Relaxed surfaces of HgBaO2 (R-3m)

Miller indices refer to the conventional cell with roughly a = 4.1 Å, c = 19.4 Å. A slab's termination, or an adsorbate's site, needn't be the most stable one. Unless it was free, the lattice is the bulk crystal's, which may come from another functional.

A (01-12) slab (5 Ba, 5 Hg and 10 O atoms), relaxed in r2SCAN:
20
Lattice="4.1258 0 0 0 6.8923 0 0 0 30.5687" pbc="T T F"
O 0 2.554 8.263
Ba 2.063 1.074 8.664
Hg 0 4.439 8.75
O 0 6.345 9.236
O 2.063 1.322 11.277
Hg 2.063 3.173 11.94
Ba 0 6.622 11.933
O 2.063 5.017 12.61
O 0 0.11 14.607
Hg 0 1.953 15.284
Ba 2.063 5.399 15.284
O 0 3.796 15.962
O 2.063 5.781 17.959
Hg 2.063 0.733 18.629
Ba 0 4.176 18.636
O 2.063 2.583 19.292
O 0 4.453 21.332
Hg 0 6.359 21.819
Ba 2.063 2.832 21.904
O 0 1.351 22.306

A (11-20) slab (7 Ba, 7 Hg and 14 O atoms), relaxed in r2SCAN:
28
Lattice="6.8923 0 0 -2.4697 6.7057 0 0 0 28.1773" pbc="T T F"
Ba 2.211 3.353 8.03
O 1.729 0.901 8.144
O 2.693 5.805 8.144
Hg 0 0 8.154
Ba 3.446 0 9.916
O 3.809 2.694 9.924
Hg -1.235 3.353 9.943
O 0.613 4.012 9.924
Hg 0 0 12.036
O 1.843 0.684 12.04
Ba 2.211 3.353 12.042
O 2.58 6.021 12.04
Ba 3.446 0 14.089
O 3.811 2.686 14.089
Hg -1.235 3.353 14.089
O 0.611 4.019 14.089
Hg 0 0 16.142
O 1.843 0.684 16.137
Ba 2.211 3.353 16.136
O 2.58 6.021 16.137
Hg -1.235 3.353 18.234
Ba 3.446 0 18.261
O 3.809 2.694 18.254
O 0.613 4.012 18.254
Hg 0 0 20.023
O 1.729 0.901 20.033
O 2.693 5.805 20.033
Ba 2.211 3.353 20.147
